Relaxed structures from a DFT study of Ge on B's site beside an adatom of H in free-standing monolayer h-BN

They can include metastable forms and reference structures, such as a clean host or a free molecule. Learned potentials proposed many of the starting structures, and made any amorphous part.

A slab (B80GeHN81, charge +2), relaxed in r2SCAN+rVV10:
163
Lattice="22.4948 0 0 -11.2474 19.4811 0 0 0 16" pbc="T T F"
H -9.332 18.374 6.79
Ge 22.373 0.069 7.274
N -9.751 18.616 7.694
N 0 1.606 8.177
N 9.856 18.678 8.179
B 2.621 0.025 8.312
B 12.536 17.198 8.312
N 2.512 1.445 8.413
B 1.276 2.238 8.404
N 11.251 16.583 8.415
B 9.946 17.257 8.407
N 19.989 1.446 8.534
B -1.28 2.232 8.487
B 8.674 19.473 8.489
N -8.732 16.569 8.625
N -7.468 18.759 8.625
B 3.769 2.174 8.698
N 1.264 3.632 8.696
B 11.249 15.13 8.701
N 8.734 16.57 8.701
B -7.471 17.301 8.71
B 5.032 0.008 8.817
N 5.003 1.445 8.817
B 18.735 2.17 8.776
N -1.259 3.633 8.75
N 3.753 3.605 8.828
B 2.515 4.349 8.845
B -0.002 4.351 8.794
N 10.002 14.428 8.832
N 12.497 14.426 8.818
B 8.739 15.128 8.849
B 13.757 15.119 8.817
B 7.478 17.307 8.8
N 7.471 18.755 8.754
B 17.474 0.001 8.893
N 17.496 1.443 8.886
N 18.746 3.607 8.883
B -2.511 4.347 8.889
N -6.249 16.595 8.903
B 7.508 0.004 9.038
N 7.498 1.444 9.031
B 6.259 2.17 8.953
B 16.242 2.165 8.995
N 6.251 3.607 8.989
N 16.248 3.607 9.021
B 5.008 4.33 8.956
B 17.493 4.332 8.992
N -2.502 5.778 9.005
N 0.002 5.775 8.955
N 2.505 5.775 8.983
N 5.001 5.769 9.034
B -1.253 6.501 9.027
B 1.254 6.499 9.016
B 3.755 6.498 9.047
N 8.752 12.265 9.037
N 11.249 12.263 8.99
N 13.746 12.265 9.029
B 10.001 12.978 8.959
B 12.497 12.975 8.953
B 14.998 12.977 9.035
N -7.497 14.425 8.96
N 7.499 14.424 8.988
B -6.245 15.143 8.986
B 6.246 15.145 9.022
N 6.247 16.592 8.962
B -4.99 17.317 8.987
B 4.991 17.315 9.034
N -4.994 18.761 8.961
N 4.992 18.759 9.012
B 10.001 0.002 9.135
B 12.495 0 9.146
B 14.989 0.001 9.075
N 9.998 1.444 9.124
N 12.498 1.443 9.134
N 14.998 1.443 9.064
B 8.752 2.166 9.086
B 11.248 2.166 9.132
B 13.747 2.165 9.105
N 8.75 3.608 9.091
N 11.249 3.607 9.128
N 13.749 3.607 9.106
B 7.503 4.331 9.061
B 10.001 4.33 9.117
B 12.498 4.328 9.123
B 14.995 4.33 9.081
N 7.5 5.77 9.09
N 10 5.771 9.122
N 12.499 5.771 9.125
N 14.998 5.771 9.103
N 17.497 5.77 9.059
B -3.754 6.499 9.068
B 6.254 6.493 9.085
B 8.752 6.491 9.114
B 11.248 6.493 9.126
B 13.748 6.493 9.121
B 16.246 6.493 9.1
N -3.75 7.938 9.124
N -1.249 7.936 9.111
N 1.252 7.935 9.104
N 3.752 7.935 9.113
N 6.251 7.934 9.12
N 8.75 7.935 9.121
N 11.249 7.935 9.121
N 13.748 7.935 9.124
N 16.247 7.935 9.127
B -5 8.659 9.139
B -2.5 8.659 9.141
B -0.001 8.66 9.135
B 2.503 8.659 9.135
B 5.003 8.657 9.132
B 7.5 8.657 9.124
B 10.001 8.656 9.114
B 12.498 8.654 9.115
B 14.996 8.657 9.127
N 7.501 10.1 9.121
N 10 10.1 9.09
N 12.498 10.099 9.089
N 14.996 10.1 9.119
B 6.252 10.82 9.134
B 8.751 10.818 9.087
B 11.248 10.817 9.061
B 13.748 10.818 9.083
B 16.246 10.819 9.129
N -6.25 12.264 9.103
N 6.251 12.264 9.117
B -4.999 12.985 9.122
B 5 12.983 9.139
B 7.497 12.979 9.051
N -5.002 14.432 9.084
N 5.002 14.429 9.111
B -3.749 15.152 9.116
B 3.747 15.152 9.142
N -3.753 16.597 9.086
N 3.75 16.595 9.119
B -2.498 17.318 9.126
B 2.498 17.317 9.149
N -2.499 18.761 9.107
N 2.498 18.759 9.132
N -5 10.101 9.154
N -2.5 10.101 9.176
N 0.001 10.1 9.182
N 2.501 10.099 9.176
N 5.001 10.1 9.154
B -3.751 10.823 9.169
B -1.25 10.824 9.191
B 1.251 10.821 9.192
B 3.75 10.822 9.173
N -3.751 12.267 9.167
N -1.251 12.266 9.205
N 1.251 12.265 9.208
N 3.752 12.265 9.179
B -2.501 12.987 9.184
B -0.002 12.988 9.21
B 2.501 12.987 9.195
N -2.503 14.432 9.171
N -0.001 14.431 9.207
N 2.501 14.431 9.188
B -1.25 15.153 9.187
B 1.249 15.152 9.196
N -1.252 16.596 9.172
N 1.249 16.595 9.183
B -0.001 17.318 9.176
N -0.001 18.76 9.161

A slab (B80GeHN81, charge +2), relaxed in r2SCAN+rVV10:
163
Lattice="22.4948 0 0 -11.2474 19.4811 0 0 0 16" pbc="T T F"
H -10.582 19.098 6.882
N 3.751 7.941 7.541
N 6.25 7.938 7.539
B 2.501 8.662 7.548
B 5.001 8.659 7.531
B 7.499 8.657 7.544
N 2.499 10.103 7.537
N 4.998 10.101 7.524
N 7.498 10.099 7.537
B 3.747 10.824 7.529
B 6.249 10.82 7.53
N 3.747 12.266 7.536
N 6.245 12.262 7.538
B 4.996 12.984 7.546
B 7.509 0.004 7.647
B 10.002 0.002 7.635
N 7.503 1.446 7.637
N 10.001 1.444 7.636
B 6.259 2.172 7.64
B 8.754 2.167 7.628
B 11.25 2.166 7.647
N 6.254 3.612 7.617
N 8.753 3.609 7.614
N 11.251 3.608 7.642
B 5.009 4.336 7.617
B 7.505 4.332 7.601
B 10.003 4.33 7.618
N 2.504 5.783 7.603
N 5.002 5.777 7.574
N 7.502 5.774 7.577
N 10.001 5.772 7.604
N 12.5 5.77 7.646
B 1.251 6.502 7.622
B 3.754 6.502 7.568
B 6.254 6.497 7.56
B 8.752 6.493 7.579
B 11.25 6.492 7.616
N -1.251 7.941 7.632
N 1.249 7.941 7.58
N 8.75 7.935 7.564
N 11.249 7.934 7.602
N 13.748 7.934 7.64
B -2.501 8.661 7.634
B -0.003 8.663 7.593
B 10.001 8.655 7.578
B 12.499 8.654 7.616
B 14.997 8.655 7.644
N -4.999 10.1 7.632
N -2.5 10.103 7.611
N -0.001 10.103 7.574
N 9.998 10.098 7.573
N 12.498 10.096 7.61
N 14.997 10.097 7.632
B -6.248 10.818 7.632
B -3.751 10.823 7.619
B -1.251 10.825 7.589
B 1.249 10.824 7.553
B 8.748 10.817 7.556
B 11.248 10.816 7.596
B 13.748 10.816 7.624
N -6.248 12.261 7.634
N -3.75 12.266 7.615
N -1.251 12.267 7.587
N 1.248 12.267 7.556
N 8.746 12.26 7.569
N 11.246 12.259 7.611
N 13.747 12.26 7.632
B -4.999 12.985 7.628
B -2.501 12.988 7.604
B -0.003 12.989 7.576
B 2.498 12.988 7.553
B 7.493 12.979 7.563
B 9.997 12.975 7.611
B 12.496 12.974 7.635
B 14.998 12.976 7.643
N -4.999 14.429 7.634
N -2.5 14.431 7.61
N -0.002 14.431 7.587
N 2.497 14.431 7.573
N 4.995 14.429 7.577
N 7.491 14.421 7.597
B -6.246 15.146 7.649
B 6.242 15.146 7.618
B -3.749 15.152 7.626
B -1.251 15.153 7.604
B 1.247 15.152 7.589
B 3.744 15.152 7.592
N -3.749 16.596 7.635
N -1.25 16.596 7.617
N 1.248 16.595 7.611
N 3.744 16.594 7.631
B -2.497 17.317 7.63
B -0.002 17.318 7.62
B 2.496 17.317 7.634
N -9.956 18.736 7.599
N -2.495 18.761 7.637
N 0.001 18.76 7.635
B 2.566 0.028 7.685
B 5.025 0.009 7.681
B 12.496 0 7.654
B 14.99 0.001 7.711
N 5.005 1.449 7.673
N 12.5 1.443 7.665
N 14.999 1.443 7.736
B 3.765 2.179 7.713
B 13.749 2.164 7.698
N 3.755 3.616 7.669
N 13.75 3.607 7.696
B 12.499 4.328 7.66
B 14.997 4.329 7.723
B 2.512 4.351 7.669
N -2.502 5.779 7.741
N -0.001 5.782 7.696
N 14.999 5.77 7.695
N 17.497 5.77 7.736
B -3.753 6.498 7.712
B -1.254 6.503 7.69
B 13.749 6.492 7.659
B 16.247 6.492 7.697
N -3.75 7.938 7.662
N 16.247 7.934 7.664
B -5 8.659 7.652
N -7.495 14.421 7.659
N 9.993 14.421 7.662
N 12.495 14.422 7.668
B 8.735 15.13 7.663
B 11.243 15.131 7.707
B 13.752 15.125 7.677
N -8.741 16.577 7.681
N -6.248 16.594 7.653
N 6.239 16.591 7.693
B 12.506 17.245 7.682
B -7.486 17.31 7.664
B -4.992 17.317 7.651
B 4.988 17.315 7.688
N -7.479 18.763 7.684
N -4.989 18.762 7.663
N 2.497 18.759 7.662
N 4.991 18.758 7.74
N 2.503 1.453 7.8
B 16.245 2.163 7.798
N 1.26 3.638 7.782
N 16.249 3.606 7.781
B -2.505 4.343 7.841
B 17.497 4.33 7.798
B -0.003 4.35 7.803
N 8.727 16.57 7.776
N 11.24 16.587 7.794
B 7.478 17.308 7.799
B 6.233 19.479 7.839
N 17.498 1.441 7.879
N -1.255 3.63 7.905
N 18.748 3.607 7.879
N 7.476 18.752 7.903
B 1.268 2.222 7.96
B 18.745 2.165 7.966
B 9.957 17.272 7.955
N 20.001 1.44 8.141
B -1.253 2.212 8.132
B 8.705 19.46 8.13
N 0.029 1.572 8.288
N 9.901 18.669 8.285
Ge -11.131 19.412 9.118

A slab (B80GeHN81, charge +2, net moment 2 μB), relaxed in r2SCAN+rVV10:
163
Lattice="22.4948 0 0 -11.2474 19.4811 0 0 0 16" pbc="T T F"
H -10.547 19.076 6.909
N 3.75 7.942 7.534
N 6.25 7.938 7.527
N 8.749 7.936 7.544
B 2.498 8.661 7.539
B 5 8.662 7.52
B 7.5 8.657 7.53
N 2.498 10.103 7.521
N 4.998 10.102 7.511
N 7.497 10.099 7.528
B 1.248 10.826 7.533
B 3.749 10.823 7.515
B 6.246 10.82 7.523
N 1.248 12.267 7.532
N 3.746 12.266 7.523
N 6.245 12.262 7.539
B -0.001 12.988 7.548
B 2.496 12.987 7.535
B 4.995 12.986 7.543
B 7.512 0.004 7.632
B 10.002 0.002 7.612
B 12.497 0.002 7.632
N 7.504 1.447 7.627
N 10.002 1.445 7.613
N 12.5 1.444 7.64
B 6.26 2.173 7.642
B 8.755 2.169 7.611
B 11.252 2.165 7.62
N 6.254 3.612 7.617
N 8.752 3.61 7.596
N 11.25 3.608 7.611
B 5.008 4.339 7.623
B 7.506 4.333 7.59
B 10.001 4.33 7.592
B 12.5 4.33 7.627
N 2.503 5.784 7.614
N 5.002 5.777 7.574
N 7.501 5.774 7.563
N 10 5.772 7.576
N 12.499 5.771 7.608
B 1.25 6.504 7.63
B 3.755 6.502 7.569
B 6.252 6.497 7.551
B 8.751 6.495 7.558
B 11.251 6.491 7.583
B 13.747 6.491 7.622
N -3.751 7.938 7.643
N -1.252 7.941 7.624
N 1.249 7.941 7.575
N 11.249 7.934 7.571
N 13.748 7.934 7.6
N 16.247 7.934 7.629
B -2.502 8.662 7.616
B -0.001 8.661 7.583
B 9.998 8.654 7.556
B 12.498 8.655 7.582
B 14.998 8.654 7.606
B 17.494 8.657 7.622
N -4.999 10.099 7.598
N -2.501 10.102 7.585
N -0.002 10.103 7.554
N 9.997 10.097 7.56
N 12.497 10.097 7.582
N 14.997 10.097 7.594
B -3.749 10.822 7.587
B -1.253 10.824 7.564
B 8.747 10.818 7.552
B 11.248 10.814 7.581
B 13.746 10.815 7.594
B 16.247 10.818 7.596
N -6.248 12.261 7.6
N -3.75 12.265 7.583
N -1.251 12.267 7.558
N 8.745 12.26 7.576
N 11.246 12.259 7.61
N 13.746 12.259 7.611
B -4.999 12.983 7.596
B -2.501 12.989 7.573
B 7.493 12.977 7.574
B 9.993 12.974 7.622
B 12.495 12.973 7.631
B 15 12.973 7.617
N -7.495 14.419 7.643
N -4.999 14.429 7.605
N -2.501 14.431 7.579
N -0.002 14.431 7.559
N 2.497 14.431 7.556
N 4.995 14.429 7.58
N 7.489 14.42 7.622
B -6.245 15.144 7.629
B 6.24 15.146 7.636
B -3.747 15.151 7.598
B -1.251 15.152 7.575
B 1.247 15.154 7.567
B 3.746 15.151 7.586
N -6.248 16.594 7.64
N -3.748 16.596 7.611
N -1.25 16.596 7.59
N 1.248 16.596 7.589
N 3.745 16.595 7.629
B -4.991 17.317 7.634
B -2.496 17.319 7.605
B 0.001 17.317 7.596
B 2.495 17.317 7.621
N -2.495 18.761 7.615
N 0.001 18.76 7.61
N 2.498 18.76 7.649
B 2.575 0.032 7.733
B 5.03 0.011 7.687
B 14.991 0.001 7.71
N 5.005 1.45 7.687
N 14.998 1.444 7.73
B 3.768 2.183 7.741
B 13.747 2.165 7.678
N 3.755 3.617 7.688
N 13.749 3.608 7.668
B 14.998 4.328 7.702
B 2.512 4.353 7.691
N -0.002 5.783 7.713
N 14.998 5.77 7.665
N 17.496 5.771 7.727
B -3.753 6.498 7.706
B -1.255 6.502 7.696
B 16.246 6.493 7.672
N 9.992 14.42 7.691
N 12.494 14.421 7.681
B 8.733 15.129 7.697
B 11.24 15.126 7.741
B 13.753 15.12 7.681
N -8.741 16.574 7.698
N 6.238 16.591 7.72
B 12.507 17.234 7.734
B -7.484 17.308 7.669
B 4.989 17.317 7.701
N -9.954 18.734 7.667
N -7.476 18.763 7.7
N -4.988 18.762 7.653
B 16.245 2.167 7.807
N 1.261 3.641 7.817
N 16.247 3.607 7.78
B 17.493 4.329 7.806
B -0.003 4.354 7.838
N -2.503 5.779 7.75
N 8.724 16.568 7.824
B 7.475 17.306 7.844
N 4.991 18.759 7.754
B 17.475 0 7.874
N 17.495 1.444 7.915
N 2.504 1.455 7.852
N 18.744 3.608 7.914
B -2.51 4.347 7.871
N 11.239 16.585 7.854
B 1.274 2.234 8.02
B 18.74 2.168 8.019
N -1.257 3.634 7.956
B 9.95 17.261 8.024
N 7.471 18.753 7.961
N 19.995 1.443 8.219
B -1.267 2.222 8.206
B 8.69 19.467 8.209
N 0.03 1.598 8.377
N 9.878 18.656 8.38
Ge -11.147 19.425 9.091

A slab (B80GeHN81), relaxed in r2SCAN+rVV10:
163
Lattice="22.4948 0 0 -11.2474 19.4811 0 0 0 16" pbc="T T F"
N -2.5 10.1 6.346
N 0 10.1 6.336
N 2.5 10.1 6.349
B -1.25 10.822 6.329
B 1.25 10.822 6.331
N -3.75 12.265 6.347
N -1.25 12.265 6.315
N 1.25 12.265 6.317
B -2.5 12.987 6.33
B 0 12.987 6.313
B 2.5 12.987 6.333
N -2.5 14.43 6.336
N 0 14.43 6.316
N 2.5 14.43 6.34
B -1.25 15.152 6.33
B 1.25 15.152 6.332
N -1.25 16.595 6.346
N 1.25 16.595 6.349
B 9.998 0 6.402
B 12.497 0 6.404
N 9.997 1.443 6.425
N 12.498 1.443 6.426
B 11.248 2.165 6.429
N 11.248 3.607 6.442
N -3.75 7.937 6.411
N -1.25 7.936 6.401
N 1.25 7.936 6.402
N 3.751 7.937 6.412
N 6.249 7.935 6.429
N 8.749 7.936 6.447
N 13.747 7.936 6.446
N 16.246 7.935 6.428
B -4.999 8.658 6.404
B -2.5 8.657 6.383
B 0 8.657 6.377
B 2.5 8.657 6.385
B 5 8.658 6.406
B 7.499 8.658 6.435
B 14.996 8.658 6.433
N -4.999 10.1 6.381
N 5 10.101 6.384
N 7.5 10.101 6.433
N 14.996 10.101 6.43
B -6.249 10.822 6.406
B -3.75 10.822 6.355
B 3.75 10.822 6.359
B 6.25 10.822 6.41
N -6.249 12.264 6.414
N 3.75 12.265 6.352
N 6.249 12.264 6.419
B -4.999 12.987 6.385
B 5 12.987 6.391
N -4.999 14.43 6.403
N 5 14.43 6.41
B -3.75 15.152 6.377
B 3.75 15.152 6.383
N -3.749 16.595 6.402
N 3.75 16.595 6.408
B -2.499 17.317 6.382
B 0 17.317 6.355
B 2.5 17.317 6.387
N -2.498 18.76 6.409
N 0 18.76 6.379
N 2.499 18.76 6.414
B 7.501 0.001 6.472
B 14.994 0 6.477
N 7.497 1.443 6.496
N 14.999 1.443 6.501
B 8.747 2.164 6.46
B 13.749 2.164 6.463
N 8.748 3.607 6.467
N 13.748 3.607 6.469
B 7.498 4.328 6.493
B 9.998 4.329 6.452
B 12.498 4.329 6.452
B 14.997 4.328 6.495
N -2.502 5.776 6.52
N 0 5.775 6.537
N 2.503 5.776 6.519
N 4.999 5.77 6.498
N 7.499 5.771 6.469
N 9.998 5.772 6.452
N 12.498 5.772 6.453
N 14.997 5.771 6.47
N 17.496 5.77 6.499
B -3.751 6.495 6.474
B -1.25 6.495 6.482
B 1.251 6.495 6.482
B 3.752 6.495 6.474
B 6.249 6.492 6.463
B 8.748 6.493 6.454
B 11.248 6.493 6.451
B 13.747 6.493 6.454
B 16.247 6.492 6.463
N 11.248 7.936 6.456
B 9.998 8.658 6.458
B 12.497 8.658 6.457
N 9.998 10.101 6.476
N 12.497 10.101 6.475
B 8.749 10.823 6.47
B 11.248 10.823 6.502
B 13.746 10.823 6.468
N 8.75 12.266 6.508
N 13.746 12.266 6.505
B -7.498 12.984 6.478
B 7.498 12.984 6.483
N -7.496 14.425 6.525
N 7.496 14.425 6.53
B -6.248 15.15 6.486
B 6.248 15.15 6.492
N -6.245 16.593 6.539
N 6.246 16.593 6.546
B -4.997 17.316 6.483
B 4.997 17.316 6.49
N -4.993 18.76 6.519
N 4.994 18.76 6.526
B 6.247 2.165 6.575
B 16.248 2.165 6.579
N 6.249 3.607 6.552
N 16.247 3.607 6.555
B 4.999 4.327 6.575
B 17.497 4.327 6.578
N 11.248 12.265 6.563
B 9.999 12.988 6.586
B 12.496 12.988 6.584
B 5.012 0 6.653
B 17.483 0 6.659
N 5 1.444 6.686
N 17.496 1.444 6.691
N 3.751 3.607 6.687
N 18.745 3.607 6.689
B -2.506 4.34 6.655
B 0 4.341 6.699
B 2.507 4.34 6.653
N 9.999 14.429 6.697
N 12.497 14.429 6.695
B -8.741 15.14 6.66
B 8.742 15.14 6.664
B -7.487 17.31 6.702
B 7.488 17.31 6.708
B 3.749 2.164 6.812
B 18.746 2.164 6.816
N -1.26 3.632 6.776
N 1.261 3.632 6.775
B 11.248 15.152 6.822
N -8.732 16.573 6.78
N 8.732 16.573 6.784
N -7.471 18.756 6.776
N 7.472 18.756 6.782
N 2.51 1.449 7.07
N 19.986 1.449 7.073
B -1.265 2.225 7.096
B 1.266 2.225 7.095
N 11.248 16.583 7.076
B -9.953 17.273 7.099
B 9.954 17.273 7.101
B -8.687 19.464 7.096
B 8.688 19.464 7.099
N 0.001 1.639 7.422
N -9.827 18.662 7.424
N 9.829 18.662 7.426
Ge 0.001 0.001 8.163
H 0.003 0.003 9.687

A slab (B80GeHN81, charge +1, net moment 1 μB), relaxed in r2SCAN+rVV10:
163
Lattice="22.4948 0 0 -11.2474 19.4811 0 0 0 16" pbc="T T F"
H -10.552 19.076 6.913
B 10.004 0.003 7.64
N 7.503 1.446 7.65
N 10.001 1.445 7.64
B 8.756 2.169 7.638
N 6.254 3.612 7.644
N 8.752 3.61 7.63
N 11.25 3.608 7.649
B 5.01 4.34 7.65
B 7.507 4.334 7.626
B 10.003 4.331 7.634
N 2.504 5.784 7.645
N 5.002 5.777 7.613
N 7.502 5.774 7.61
N 10 5.772 7.628
B 3.756 6.505 7.611
B 6.255 6.498 7.6
B 8.753 6.494 7.613
B 11.25 6.492 7.641
N 1.249 7.941 7.625
N 3.751 7.941 7.589
N 6.25 7.938 7.586
N 8.75 7.935 7.607
N 11.249 7.934 7.638
B -0.002 8.663 7.637
B 2.5 8.663 7.596
B 5.001 8.661 7.58
B 7.501 8.657 7.593
B 9.999 8.654 7.622
N -2.501 10.103 7.649
N -0.002 10.103 7.618
N 2.498 10.103 7.585
N 4.998 10.101 7.575
N 7.498 10.099 7.591
N 9.998 10.097 7.625
B -1.252 10.825 7.629
B 1.248 10.825 7.598
B 3.748 10.823 7.577
B 6.247 10.819 7.583
B 8.747 10.815 7.611
B 11.247 10.812 7.645
N -3.751 12.266 7.648
N -1.252 12.267 7.623
N 1.248 12.267 7.596
N 3.747 12.266 7.581
N 6.245 12.262 7.59
N 8.746 12.26 7.624
B -2.5 12.987 7.635
B -0.002 12.988 7.61
B 2.497 12.988 7.592
B 4.995 12.984 7.592
B 7.492 12.975 7.616
N -2.501 14.431 7.635
N -0.002 14.432 7.614
N 2.497 14.431 7.605
N 4.995 14.429 7.616
N 7.49 14.42 7.647
B -3.747 15.15 7.647
B -1.25 15.153 7.626
B 1.247 15.153 7.614
B 3.744 15.151 7.624
N -1.25 16.596 7.631
N 1.248 16.596 7.627
B -2.495 17.318 7.642
B 0 17.318 7.632
B 2.495 17.318 7.65
N -2.495 18.761 7.644
N 0.001 18.761 7.639
B 2.576 0.032 7.734
B 5.031 0.01 7.702
B 7.513 0.005 7.656
B 12.497 0.002 7.658
B 14.989 0.002 7.724
N 5.005 1.449 7.699
N 12.5 1.444 7.666
N 14.998 1.444 7.746
B 3.768 2.184 7.749
B 6.262 2.174 7.662
B 11.252 2.167 7.65
B 13.747 2.166 7.703
N 3.755 3.617 7.704
N 13.749 3.607 7.702
B 12.499 4.329 7.669
B 14.996 4.33 7.736
B 2.513 4.355 7.708
N -0.002 5.783 7.739
N 12.499 5.771 7.663
N 14.997 5.77 7.712
B -1.255 6.504 7.73
B 1.251 6.505 7.665
B 13.747 6.491 7.679
B 16.245 6.492 7.72
B 18.74 6.499 7.744
N -3.751 7.938 7.696
N -1.252 7.941 7.673
N 13.748 7.934 7.667
N 16.246 7.934 7.69
B -2.503 8.662 7.672
B 12.498 8.652 7.651
B 14.996 8.653 7.673
B 17.494 8.657 7.683
N -5 10.099 7.665
N 12.497 10.096 7.652
N 14.996 10.097 7.665
B -3.751 10.822 7.654
B 13.747 10.813 7.662
B 16.246 10.816 7.665
N -6.248 12.261 7.665
N 11.246 12.258 7.663
N 13.746 12.259 7.672
B -4.998 12.982 7.658
B 9.994 12.971 7.664
B 12.496 12.97 7.682
B 14.999 12.972 7.676
N -7.495 14.419 7.69
N -5 14.429 7.658
N 9.993 14.42 7.715
N 12.495 14.421 7.715
B -6.244 15.143 7.673
B 6.239 15.145 7.66
B 8.733 15.127 7.713
B 13.754 15.118 7.715
N -8.74 16.574 7.719
N -6.248 16.594 7.673
N -3.749 16.596 7.65
N 3.745 16.595 7.655
N 6.239 16.591 7.73
B 12.507 17.233 7.739
B -7.483 17.307 7.692
B -4.989 17.317 7.666
B 4.987 17.316 7.714
N -9.952 18.733 7.663
N -7.477 18.763 7.712
N -4.988 18.762 7.676
N 2.498 18.761 7.671
N 2.503 1.454 7.849
B 16.243 2.167 7.818
N 1.261 3.641 7.822
N 16.247 3.607 7.8
B 17.492 4.331 7.826
B -0.003 4.355 7.848
N -2.504 5.779 7.777
N 17.496 5.77 7.762
B 11.24 15.125 7.761
N 8.725 16.568 7.825
B 7.474 17.306 7.844
N 4.991 18.759 7.76
B 17.474 0.001 7.872
N 17.496 1.443 7.913
N 18.745 3.607 7.92
B -2.512 4.347 7.881
N 11.239 16.586 7.858
B 1.273 2.233 8.014
B 18.739 2.168 8.014
N -1.257 3.633 7.958
B 9.949 17.261 8.02
N 7.473 18.753 7.953
N 19.997 1.442 8.208
B -1.266 2.222 8.197
B 8.69 19.467 8.196
N 0.029 1.594 8.363
N 9.881 18.659 8.367
Ge -11.148 19.424 9.087

A slab (B80GeHN81, charge +1, net moment 1 μB), relaxed in r2SCAN+rVV10:
163
Lattice="22.4948 0 0 -11.2474 19.4811 0 0 0 16" pbc="T T F"
H -9.329 18.372 6.823
Ge 22.364 0.075 7.235
N -9.761 18.623 7.718
N -0.003 1.608 8.163
N 9.853 18.678 8.163
B 2.611 0.024 8.328
B 12.531 17.207 8.33
N 2.508 1.444 8.432
B 1.264 2.232 8.422
N 11.251 16.586 8.433
B 9.946 17.27 8.422
N 19.985 1.449 8.511
B -1.278 2.227 8.481
B 8.68 19.474 8.48
N -8.734 16.57 8.634
N -7.47 18.759 8.633
B 3.763 2.173 8.714
N 1.261 3.627 8.729
B 11.247 15.135 8.716
N 8.737 16.575 8.729
B -7.474 17.302 8.715
B 5.028 0.007 8.823
N 5.001 1.444 8.828
B 18.736 2.17 8.764
N -1.26 3.629 8.766
N 3.751 3.604 8.844
B -0.002 4.346 8.818
N 10.002 14.43 8.847
N 12.497 14.428 8.832
B 13.755 15.122 8.826
B 7.482 17.31 8.818
N 7.474 18.757 8.765
B 17.477 0.003 8.898
N 17.495 1.445 8.884
N 18.744 3.607 8.885
B 2.51 4.344 8.862
B 19.984 4.343 8.9
B 8.74 15.135 8.864
N -6.249 16.595 8.901
B 7.507 0.003 9.04
N 7.497 1.444 9.04
B 6.256 2.17 8.964
B 16.244 2.167 9.003
N 6.249 3.607 9.002
N 16.246 3.607 9.035
B 5.004 4.33 8.968
B 17.492 4.33 9.004
N -2.502 5.775 9.021
N 0.001 5.773 8.972
N 2.503 5.773 8.992
N 4.999 5.768 9.043
B -1.252 6.497 9.039
B 1.252 6.497 9.024
N 8.752 12.267 9.046
N 11.248 12.265 9.007
N 13.745 12.266 9.046
B 9.999 12.982 8.972
B 12.496 12.978 8.969
B 14.998 12.977 9.045
N -7.497 14.426 8.965
N 7.499 14.426 8.994
B -6.245 15.144 8.983
B 6.246 15.148 9.024
N 6.248 16.593 8.971
B -4.99 17.317 8.981
B 4.994 17.317 9.036
N -4.994 18.761 8.961
N 4.994 18.76 9.018
B 10.001 0.002 9.132
B 12.497 0.002 9.144
B 14.992 0.002 9.077
N 9.997 1.444 9.132
N 12.498 1.444 9.143
N 14.998 1.444 9.073
B 8.751 2.167 9.098
B 11.249 2.166 9.145
B 13.747 2.166 9.118
N 8.748 3.608 9.108
N 11.248 3.608 9.148
N 13.748 3.608 9.127
B 7.502 4.331 9.076
B 10 4.33 9.138
B 12.498 4.329 9.147
B 14.995 4.33 9.101
N 7.499 5.771 9.104
N 9.998 5.772 9.145
N 14.997 5.771 9.128
N 17.496 5.77 9.076
B 3.754 6.497 9.051
B 6.251 6.493 9.093
B 8.75 6.493 9.132
B 13.747 6.493 9.149
B 16.245 6.492 9.122
B 18.741 6.497 9.081
N -3.75 7.936 9.132
N -1.25 7.935 9.112
N 1.251 7.934 9.1
N 3.751 7.935 9.107
N 6.25 7.935 9.122
N 8.749 7.936 9.137
N 11.248 7.936 9.147
N 16.246 7.935 9.148
B -5.001 8.657 9.15
B -2.501 8.658 9.14
B 0 8.658 9.127
B 2.501 8.658 9.123
B 5.001 8.658 9.126
B 7.5 8.657 9.131
B 9.999 8.656 9.134
B 12.497 8.656 9.141
B 14.996 8.656 9.15
N 5 10.1 9.141
N 7.501 10.101 9.124
N 9.999 10.101 9.107
N 12.497 10.101 9.113
N 14.995 10.101 9.138
B 6.25 10.821 9.127
B 8.75 10.821 9.096
B 11.248 10.818 9.081
B 13.746 10.819 9.104
B 16.246 10.819 9.139
N -6.25 12.265 9.109
N 6.251 12.265 9.109
B -4.999 12.984 9.116
B 4.999 12.986 9.123
B 7.498 12.982 9.053
N -5.002 14.432 9.075
N -2.502 14.432 9.146
N 5.001 14.43 9.1
B -3.748 15.151 9.099
B 3.749 15.152 9.125
N -3.752 16.597 9.072
N -1.252 16.596 9.15
N 3.75 16.596 9.109
B -2.497 17.318 9.111
B 2.498 17.317 9.136
N -2.5 18.761 9.103
N 2.499 18.76 9.127
N 12.498 5.772 9.154
B 11.248 6.493 9.152
N 13.747 7.936 9.152
N -5 10.101 9.158
N -2.5 10.101 9.165
N 0 10.1 9.161
N 2.5 10.1 9.154
B -3.75 10.821 9.162
B -1.25 10.822 9.17
B 1.25 10.822 9.166
B 3.75 10.822 9.152
N -3.751 12.267 9.154
N -1.251 12.266 9.176
N 1.25 12.265 9.175
N 3.751 12.265 9.153
B -2.5 12.987 9.161
B 0 12.987 9.177
B 2.5 12.987 9.165
N -0.001 14.431 9.174
N 2.5 14.431 9.159
B -1.249 15.152 9.159
B 1.25 15.152 9.167
N 1.249 16.596 9.161
B 0.001 17.318 9.157
N -0.001 18.761 9.152
